Relaxed structures: P63mc BeO(11-20) on R3m GeTe(11-20)

4 cells of BeO(11-20) on 3 of GeTe(11-20), with [0001] along [1-10-1]; the film is strained by +0.4% and −4.7% in the plane and +1.4% along its normal. The learned potential PET-MAD placed the film on the substrate, for up to three pairs of terminations. DFT then relaxed up to 6 Å on each side of the interface, with the rest of the substrate held and the rest of the film rigid, and the same atoms of each slab alone.

The strained slab of P63mc BeO(11-20) alone (96 Be and 96 O atoms), relaxed in r2SCAN+rVV10:
192
Lattice="4.3195 0 0 0.843 18.0058 0 0 0 28" pbc="T T F"
O 1.985 0.044 6.521
O 4.185 1.566 6.518
O 2.196 4.545 6.521
O 4.396 6.068 6.518
O 2.407 9.047 6.521
O 4.607 10.569 6.518
O 2.618 13.548 6.521
O 4.817 15.071 6.518
Be 0.489 0.191 6.697
Be 2.689 1.394 6.699
Be 0.7 4.692 6.698
Be 2.9 5.896 6.699
Be 0.911 9.194 6.697
Be 3.111 10.398 6.699
Be 1.121 13.695 6.697
Be 3.322 14.899 6.699
Be 0.462 2.306 7.821
Be 2.702 3.781 7.826
Be 0.672 6.807 7.821
Be 2.913 8.283 7.826
Be 0.883 11.309 7.821
Be 3.123 12.784 7.826
Be 1.094 15.81 7.821
Be 3.334 17.286 7.826
O 2.094 2.281 7.866
O 4.338 3.833 7.861
O 2.305 6.782 7.866
O 4.549 8.335 7.861
O 2.515 11.284 7.866
O 4.759 12.836 7.861
O 2.726 15.785 7.866
O 4.97 17.338 7.861
Be 0.37 0.045 9.246
O 2 0.027 9.231
Be 2.594 1.543 9.246
O 4.226 1.58 9.23
Be 0.58 4.547 9.246
O 2.211 4.529 9.231
Be 2.804 6.044 9.246
O 4.437 6.082 9.23
Be 0.791 9.048 9.246
O 2.422 9.03 9.231
Be 3.015 10.546 9.246
O 4.647 10.583 9.23
Be 1.002 13.549 9.246
O 2.633 13.532 9.231
Be 3.226 15.047 9.246
O 4.858 15.085 9.23
Be 0.47 2.292 10.589
O 2.101 2.284 10.595
Be 2.701 3.796 10.59
O 4.333 3.827 10.594
Be 0.681 6.794 10.589
O 2.311 6.785 10.595
Be 2.912 8.297 10.59
O 4.543 8.328 10.594
Be 0.891 11.295 10.589
O 2.522 11.287 10.595
Be 3.123 12.799 10.59
O 4.754 12.83 10.594
Be 1.102 15.797 10.589
O 2.733 15.788 10.595
Be 3.333 17.3 10.59
O 4.965 17.331 10.594
Be 0.366 0.042 11.953
O 1.997 0.032 11.953
Be 2.595 1.545 11.952
O 4.227 1.576 11.952
Be 0.577 4.543 11.953
O 2.208 4.534 11.953
Be 2.806 6.046 11.952
O 4.438 6.077 11.952
Be 0.787 9.045 11.953
O 2.419 9.035 11.953
Be 3.016 10.548 11.952
O 4.649 10.579 11.952
Be 0.998 13.546 11.953
O 2.63 13.537 11.953
Be 3.227 15.049 11.952
O 4.859 15.08 11.952
Be 0.471 2.293 13.315
O 2.103 2.283 13.315
Be 2.7 3.795 13.315
O 4.332 3.826 13.315
Be 0.682 6.794 13.315
O 2.313 6.784 13.315
Be 2.911 8.297 13.315
O 4.543 8.328 13.315
Be 0.893 11.296 13.315
O 2.524 11.286 13.315
Be 3.122 12.798 13.315
O 4.754 12.829 13.315
Be 1.103 15.797 13.315
O 2.735 15.787 13.315
Be 3.333 17.3 13.315
O 4.965 17.331 13.315
Be 0.366 0.042 14.678
O 1.997 0.032 14.678
Be 2.595 1.545 14.678
O 4.227 1.576 14.678
Be 0.577 4.543 14.678
O 2.208 4.534 14.678
Be 2.806 6.046 14.678
O 4.438 6.077 14.678
Be 0.787 9.045 14.678
O 2.419 9.035 14.678
Be 3.016 10.548 14.678
O 4.649 10.579 14.678
Be 0.998 13.546 14.678
O 2.63 13.537 14.678
Be 3.227 15.049 14.678
O 4.859 15.08 14.678
Be 0.471 2.293 16.041
O 2.103 2.283 16.041
Be 2.7 3.795 16.04
O 4.332 3.826 16.04
Be 0.682 6.794 16.041
O 2.313 6.784 16.041
Be 2.911 8.297 16.04
O 4.543 8.328 16.04
Be 0.893 11.296 16.041
O 2.524 11.286 16.041
Be 3.122 12.798 16.04
O 4.754 12.829 16.04
Be 1.103 15.797 16.041
O 2.735 15.787 16.041
Be 3.333 17.3 16.04
O 4.965 17.331 16.04
Be 0.366 0.042 17.403
O 1.997 0.032 17.403
Be 2.595 1.545 17.403
O 4.227 1.576 17.403
Be 0.577 4.543 17.403
O 2.208 4.534 17.403
Be 2.806 6.046 17.403
O 4.438 6.077 17.403
Be 0.787 9.045 17.403
O 2.419 9.035 17.403
Be 3.016 10.548 17.403
O 4.649 10.579 17.403
Be 0.998 13.546 17.403
O 2.63 13.537 17.403
Be 3.227 15.049 17.403
O 4.859 15.08 17.403
Be 0.478 2.297 18.743
Be 2.703 3.79 18.744
Be 0.689 6.799 18.743
Be 2.914 8.291 18.744
Be 0.899 11.3 18.743
Be 3.124 12.793 18.744
Be 1.11 15.802 18.743
Be 3.335 17.294 18.744
O 2.105 2.277 18.761
O 4.331 3.83 18.761
O 2.315 6.779 18.761
O 4.542 8.332 18.761
O 2.526 11.28 18.761
O 4.752 12.834 18.761
O 2.737 15.782 18.761
O 4.963 17.335 18.761
O 1.989 0.03 20.119
O 4.231 1.58 20.123
O 2.199 4.531 20.119
O 4.441 6.082 20.123
O 2.41 9.033 20.119
O 4.652 10.583 20.123
O 2.621 13.534 20.119
O 4.863 15.084 20.123
Be 0.36 0.054 20.159
Be 2.599 1.527 20.154
Be 0.571 4.556 20.159
Be 2.81 6.029 20.154
Be 0.782 9.057 20.159
Be 3.021 10.53 20.154
Be 0.992 13.559 20.159
Be 3.231 15.032 20.154
Be 0.595 2.441 21.279
Be 2.797 3.64 21.279
Be 0.805 6.943 21.279
Be 3.008 8.142 21.279
Be 1.016 11.444 21.279
Be 3.218 12.643 21.279
Be 1.227 15.946 21.279
Be 3.429 17.145 21.279
O 2.091 2.291 21.465
O 4.291 3.817 21.466
O 2.302 6.792 21.465
O 4.502 8.319 21.466
O 2.513 11.293 21.465
O 4.713 12.82 21.466
O 2.724 15.795 21.465
O 4.923 17.321 21.466
